Relaxed structures: amorphous As40Te38.4Se21.6

A learned potential made each cell by melting and quenching, and set its density. DFT then relaxed only the atoms.

A cell of the glass (As32Se17Te31), relaxed in r2SCAN-D3:
80
Lattice="13.6633 0 0 0 13.6633 0 0 0 13.6633" pbc="T T T"
Se 5.208 0.532 0.559
Te 12.307 0.977 0.617
As 11.146 12.212 0.639
Te 3.011 6.741 0.719
Se 9.334 3.626 1.065
Te 11.346 8.365 1.415
Se 8.941 12.766 1.451
As 6.514 8.565 1.734
Se 1.21 9.373 1.748
Se 2.253 12.734 1.66
As 9.141 5.926 1.825
Te 4.903 3.732 1.887
As 2.377 4.504 2.013
Te 6.501 6.027 2.818
As 0.501 11.462 2.755
As 2.373 1.051 3.013
Te 4.587 9.755 3.085
As 8.541 2.587 3.152
As 10.825 1.585 3.29
Te 8.377 8.531 3.54
As 9.25 11.592 3.585
Te 12.882 5.043 3.837
Se 0.315 0.692 4.238
Se 2.172 6.911 4.468
Se 7.175 12.207 4.603
Se 3.96 0.346 4.72
Se 1.624 10.755 4.77
Se 9.211 4.111 4.912
As 11.471 3.209 5.093
Se 11.694 9.939 5.122
As 6.215 10.04 5.133
Te 10.648 13.402 5.086
As 1.363 4.812 5.37
As 4.338 6.826 5.558
Te 4.975 4.27 5.67
As 12.821 7.96 6.113
As 0.835 2.01 6.207
As 13.401 11.34 6.179
As 3.172 1.258 6.774
Te 4.385 11.107 6.841
Se 13.552 5.262 7.328
Se 10.965 7.047 7.311
As 9.53 8.964 7.434
As 8.207 0.271 7.506
Se 3.148 7.235 7.622
As 2.024 12.959 7.89
Se 13.646 0.687 8.04
As 6.328 8.119 8.119
Te 0.184 9.518 8.051
As 10.863 10.792 8.536
Te 9.215 4.035 8.615
Te 5.315 4.236 8.572
Te 10.209 1.515 8.715
Te 8.356 11.723 8.901
Te 6.073 0.859 9.01
As 5.527 10.32 9.053
As 4.733 6.674 9.334
Se 8.389 7.91 9.327
Te 1.047 5.842 9.599
As 3.032 13.378 10.125
Te 2.301 2.217 10.163
Te 3.259 9.597 10.489
Te 12.333 4.968 10.918
Te 11.074 10.089 11.065
As 7.056 0.372 11.369
Te 8.778 3.799 11.393
Te 1.235 11.854 11.459
Te 12.955 0.259 11.63
Te 4.391 3.676 11.564
Te 6.965 5.811 11.901
As 10.615 12.505 11.881
As 5.242 12.652 12.349
Te 5.005 8.749 12.455
As 1.072 7.12 12.707
As 6.264 2.239 12.823
Te 6.933 10.747 12.923
Te 9.175 7.319 13.28
As 13.152 5.318 13.383
Te 1.233 3.336 13.616
As 13.373 9.1 13.573

A cell of the glass (As32Se17Te30), relaxed in r2SCAN-D3:
79
Lattice="13.5962 0 0 0 13.5962 0 0 0 13.5962" pbc="T T T"
Se 7.955 10.49 0.092
As 4.217 5.836 0.332
Te 9.718 4.502 0.717
As 4.241 11.304 0.694
Se 2.669 13.03 1.313
Te 10.326 0.025 1.353
Te 2.143 3.495 1.614
As 13.257 6.318 1.594
As 11.377 10.14 1.779
Te 6.514 2.916 2.059
As 1.851 9.503 2.084
Se 9.75 8.53 2.58
As 0.967 11.81 2.56
As 4.142 6.801 2.715
As 11.217 5.48 2.764
Se 12.092 3.173 2.934
As 5.841 0.592 3.129
Se 6.503 7.046 3.101
Te 5.304 10.748 3.081
Te 0.033 8.151 3.428
As 10.944 12.048 3.391
As 8.514 11.619 3.548
As 0.676 3.671 3.822
As 8.111 0.406 4.198
Se 4.072 4.907 4.22
As 3.155 9.725 4.171
Se 1.337 1.402 4.273
Te 7.992 3.711 4.331
Se 1.761 11.613 4.814
As 10.361 8.81 4.924
As 6.275 5.603 5.052
Te 4.734 1.064 5.532
Te 8.551 10.555 5.941
Te 9.515 6.508 5.988
As 12.25 2.238 6.546
Te 7.115 0.118 6.619
As 0.93 1.236 6.649
Se 11.119 0.119 6.741
Te 13.367 6.454 6.898
Se 5.758 8.204 7.016
As 5.185 10.55 7.027
As 3.409 7.47 7.104
Te 12.443 10.31 7.235
Se 2.14 3.192 7.392
Te 2.693 9.898 7.748
Te 8.804 3.291 7.793
As 6.238 3.871 8.124
As 12.62 12.672 8.337
Te 9.676 7.621 8.504
As 0.536 4.49 8.633
Se 12.269 2.932 8.848
As 12.186 7.053 9.167
Te 3.637 6.023 9.336
Se 5.365 11.409 9.318
As 13.346 9.234 9.409
Se 5.363 2.053 9.534
Te 7.89 11.73 9.725
Se 6.909 5.503 9.798
As 9.132 4.557 10.101
Se 11.106 12.33 10.225
Te 1.371 0.662 10.669
As 1.66 6.435 11.095
As 11.747 10.176 11.101
Te 2.149 11.599 11.187
Te 5.518 9.019 11.284
As 8.048 9.649 11.321
Te 1.911 3.83 11.541
As 5.808 3.25 11.557
Te 8.363 2.685 11.876
Te 13.211 0.982 12.762
Te 12.428 7.167 12.817
Te 0.093 10.823 12.776
Te 9.615 6.828 12.896
Se 2.587 7.43 13.1
Te 4.591 1.639 13.258
Te 6.152 12.893 13.305
As 0.151 3.486 13.497
Te 6.352 7.369 13.484
As 10.159 11.405 13.531

A cell of the glass (As32Se18Te31), relaxed in r2SCAN-D3:
81
Lattice="13.7208 0 0 0 13.7208 0 0 0 13.7208" pbc="T T T"
Te 1.445 6.793 0.004
Te 1.117 9.542 0.091
Se 6.079 2.61 0.273
As 4.132 5.184 0.64
As 8.447 2.848 0.696
Te 4.737 9.573 0.734
Te 0.843 2.238 0.989
Se 11.395 4.305 1.437
Te 2.711 0.326 1.6
Te 7.173 8.459 1.596
As 11.423 9.659 2.038
Te 8.095 5.047 2.081
As 8.489 0.902 2.206
As 5.624 4.031 2.203
As 3.08 6.736 2.264
Te 11.869 13.249 2.295
Te 0.263 9.845 2.695
As 12.504 5.996 2.828
As 8.3 11.633 3.253
As 10.532 1.513 3.47
Te 2.09 4.518 3.453
Te 10.642 7.673 3.584
As 10.743 11.353 3.749
As 1.562 13.034 3.768
Te 6.638 1.342 3.945
Se 4.807 6.983 4.496
Te 3.837 9.35 4.605
Te 7.631 9.48 4.642
Te 0.413 1.468 4.801
Se 3.769 12.926 4.826
As 12.169 4.538 4.873
As 7.816 13.1 5.221
As 8.564 3.682 5.394
As 10.103 0.182 5.53
As 2.106 5.568 5.896
Se 10.209 5.443 6
Se 13.466 6.03 6.243
Te 13.07 10.593 6.182
Se 6.577 4.445 6.56
As 6.579 6.876 6.766
As 2.891 12.187 6.916
Te 9.222 1.93 7.249
As 3.723 9.788 7.167
Te 6.87 10.428 7.151
As 0.887 0.829 7.295
As 9.995 8.458 7.26
Se 2.562 3.641 7.388
Te 1.224 8.879 7.577
Te 12.757 12.712 7.896
Te 9.398 10.93 8.081
Se 4.508 13.316 8.267
Te 12.803 2.412 8.371
Se 8.401 7.197 8.523
Te 4.686 6.846 8.718
Se 11.823 8.046 8.832
As 0.952 4.143 9.11
Se 10.688 4.667 9.637
As 2.891 13.143 10.062
Te 0.799 9.757 10.199
As 10.395 6.945 10.37
Se 7.851 12.712 10.394
Se 3.143 10.706 10.459
Te 5.475 4.997 10.631
Te 6.471 9.411 10.783
Se 9.724 1.848 11.04
Te 2.224 2.761 10.991
Te 6.488 1.088 11.094
As 11.9 12.901 11.361
Se 11.188 10.604 11.601
As 9.976 4.096 11.845
Se 4.404 13.597 11.912
As 0.12 1.644 12.217
As 4.514 8.247 12.219
Te 12.421 6.956 12.263
As 7.232 11.388 12.287
Se 0.365 12.932 12.417
As 12.267 4.42 12.886
As 5.868 6.316 12.939
Te 10.442 0.479 13.169
As 9.488 10.766 13.302
Te 9.114 8.17 13.367

A cell of the glass (As32Se17Te31), relaxed in r2SCAN-D3:
80
Lattice="13.6633 0 0 0 13.6633 0 0 0 13.6633" pbc="T T T"
As 5.277 0.379 0.048
Te 1.223 9.482 0.119
As 1.524 5.249 0.418
As 8.742 5.153 0.467
Se 7.555 1.158 0.559
Se 9.5 7.455 0.619
As 6.122 10.178 0.61
As 8.726 12.688 0.637
As 5.048 5.629 0.652
Se 4.021 2.002 1.299
Te 13.485 7.132 1.352
As 13.014 10.842 1.383
Se 0.606 3.281 1.452
Te 4.558 12.056 1.569
Te 0.678 13.044 1.774
Se 7.026 5.624 2.064
Te 10.338 3.956 2.165
Te 4.209 8.429 2.255
Te 7.773 9.978 2.722
As 12.29 0.696 3.081
Se 11.091 12.279 3.49
As 10.777 6.1 3.611
Te 4.211 1.671 3.838
As 7.429 13.101 3.769
As 6.209 8.067 3.864
Te 2.582 4.75 3.999
Te 7.364 2.124 4.143
Te 1.876 7.458 4.209
As 12.353 8.779 4.445
As 10.105 1.684 4.685
Se 12.612 5.016 4.707
Se 1.765 10.916 4.727
Te 0.669 0.93 4.813
As 9.511 12.961 5.231
Te 4.885 5.157 5.471
Te 9.912 8.974 5.51
Se 9.367 6.414 5.592
Te 5.636 12.762 5.634
As 13.284 10.692 5.785
As 13.391 7.025 5.853
Se 5.196 9.078 5.884
As 6.976 10.607 6.319
As 7.57 1.634 6.828
Te 9.781 3.133 6.817
As 1.701 9.912 6.909
As 3.889 2.333 7.321
Te 0.062 1.607 7.39
Te 3.879 6.307 7.74
Te 0.502 4.301 7.76
As 6.116 3.317 7.866
Se 1.778 12.024 8.136
As 12.013 9.067 8.285
As 2.892 4.093 8.823
Te 6.735 10.786 8.925
Se 11.071 6.981 8.993
Te 4.244 0.488 9.222
Te 7.227 8.108 9.195
Se 10.322 10.391 9.456
Se 0.236 9.173 9.915
Te 8.317 0.77 9.976
As 0.275 11.556 9.984
As 6.086 2.115 10.079
Te 8.404 4.908 10.14
Te 11.532 2.961 10.164
As 9.598 8.299 10.413
Te 3.995 10.344 10.83
As 5.864 5.204 10.957
Te 1.729 2.637 11.531
As 9.265 2.737 11.45
Te 3.454 7.712 11.55
As 0.684 5.049 11.73
Te 2.019 11.865 12.084
As 12.18 4.074 12.442
As 5.828 7.169 12.495
Se 7.577 11.398 12.658
Te 11.705 11.267 12.773
Se 5.733 3.769 12.853
Te 11.615 7.536 12.876
As 13.412 2.069 13.205
Se 10.703 13.556 13.178

A cell of the glass (As32Se17Te31), relaxed in r2SCAN-D3:
80
Lattice="13.6633 0 0 0 13.6633 0 0 0 13.6633" pbc="T T T"
Se 6.931 4.392 0.336
Se 2.941 8.924 0.309
Te 11.286 3.967 0.468
Te 2.482 11.441 0.527
As 7.223 13.312 0.503
Te 10.21 10.485 0.858
As 4.741 3.771 1.246
Te 13.522 0.323 1.279
As 0.797 8.167 1.315
Te 8.938 6.373 1.411
Se 4.142 6.056 1.732
Te 7.077 8.463 1.691
As 0.267 10.531 1.943
Te 8.334 1.525 2.037
As 11.619 2.007 2.206
Te 11.183 7.874 2.402
As 4.475 0.371 2.807
As 2.585 2.017 3.008
Se 5.285 10.603 3.125
Te 13.2 3.869 3.301
As 2.67 5.42 3.514
As 2.933 12.191 3.535
As 0.965 0.297 3.666
Te 2.239 7.97 4.162
Te 8.248 13.373 4.178
Te 8.838 3.643 4.544
Te 9.478 7.902 4.588
As 5.051 1.116 5.144
Se 4.256 4.582 5.104
As 13.597 7.232 5.239
As 11.604 0.982 5.335
Te 5.589 9.372 5.262
As 3.007 2.51 5.409
Se 12.971 9.553 5.498
As 4.045 12.607 5.837
As 9.218 1.463 5.936
Te 12.701 3.301 6.005
As 10.191 5.104 6.318
As 10.702 9.546 6.278
Te 7.46 10.986 6.664
Te 1.783 12.849 7.012
As 2.952 9.176 7.174
Te 8.028 6.516 7.288
Se 12.14 13.507 7.346
Se 0.492 7.067 7.607
Se 4.147 7.166 7.775
As 6.718 0.911 7.971
As 2.328 5.563 8.041
As 10.889 7.936 8.157
As 5.833 12.281 8.259
Se 10.243 3.728 8.362
Te 9.949 12.594 8.519
As 8.071 4.526 9.041
Se 12.367 9.637 9.214
Te 4.757 1.945 9.383
Se 9.055 8.737 9.493
Te 0.486 2.613 9.603
Te 3.208 9.755 9.626
As 8.498 0.713 9.74
Te 2.132 12.317 9.759
Se 2.156 6.017 10.406
Te 7.534 12.008 10.433
As 10.717 9.719 10.946
As 0.194 4.773 11.089
Se 8.564 5.569 11.169
As 4.82 0.164 11.332
Te 12.604 1.051 11.285
As 6.291 5.073 11.744
Te 10.465 2.66 11.807
Se 5.223 7.195 12.005
Se 11.301 7.588 12.052
Te 13.581 8.618 12.454
Se 6.504 1.362 12.639
Te 5.287 10.766 12.627
As 3.522 3.582 12.729
Te 2.799 1.074 12.752
As 6.922 8.755 12.752
Te 9.471 12.72 12.872
Te 1.086 4.184 13.53
As 12.604 11.044 13.617

A cell of the glass (As32Se17Te30), relaxed in r2SCAN-D3:
79
Lattice="13.5962 0 0 0 13.5962 0 0 0 13.5962" pbc="T T T"
As 9.214 12.507 0.074
As 11.638 10.114 0.267
As 7.586 4.645 0.384
As 7.983 2.144 0.515
Te 2.273 2.605 0.471
As 1.621 10.564 0.866
Te 0.047 7.279 1.271
Te 7.815 9.063 1.312
Se 9.395 5.606 1.582
Se 11.109 12.095 1.557
Se 3.589 7.443 1.685
Te 7.153 12.146 1.753
Se 11.483 8.424 1.978
Se 2.986 12.101 2.147
As 6.236 4.911 2.483
Se 9.283 1.967 2.589
As 1.799 8.755 2.558
Te 5.383 2.504 2.904
As 1.03 13.012 3.214
Te 13.368 2.945 3.347
Te 1.542 4.984 3.563
As 8.352 5.119 3.793
As 8.545 11.044 3.783
As 7.433 1.091 3.919
Se 13.456 11.058 3.993
As 7.636 7.481 4.297
Te 5.117 7.208 4.808
Se 6.533 10.712 5.112
Te 9.768 13.012 5.052
Te 11.528 3.793 5.224
Te 2.714 13.517 5.182
Se 1.213 7.781 5.398
Te 3.336 4.053 5.517
As 1.411 10.224 5.718
Te 7.22 2.738 6.01
Se 10.34 9.263 6.116
As 8.161 8.335 6.592
As 6.765 12.582 6.69
Te 1.607 1.824 6.832
As 13.241 4.139 7.179
As 10.386 11.482 7.16
Se 13.31 10.56 7.32
Te 9.474 2.102 7.493
Te 5.463 6.456 7.564
As 3.106 5.31 7.828
Te 8.916 5.998 7.752
As 1.49 7.26 7.752
Te 11.8 6.363 7.94
Te 4.576 12.466 8.143
Te 13.122 0.303 8.207
Se 3.095 8.975 8.334
Te 8.235 11.602 8.644
As 12.508 2.68 9.113
As 1.532 10.55 9.349
As 8.288 1.727 9.796
As 11.957 9.008 9.914
As 5.39 11.102 10.248
As 1.085 3.051 10.325
As 11.875 5.51 10.536
Te 10.953 11.298 10.611
Te 5.176 5.946 10.66
Te 7.608 7.29 10.77
Se 8.74 3.92 10.86
Te 0.869 5.617 10.963
Se 0.501 9.152 11.02
Se 10.172 0.845 11.061
As 3.16 11.185 11.24
As 2.699 0.007 11.291
Se 11.051 7.486 11.591
Te 5.406 2.443 11.776
Te 6.462 12.892 11.835
As 0.115 2.367 12.523
Te 0.396 13.348 12.491
As 9.956 2.732 12.602
As 9.379 10.189 12.726
Se 3.901 4.277 12.923
As 4.239 0.551 13.16
Te 6.304 7.554 13.207
Te 3.647 9.465 13.262
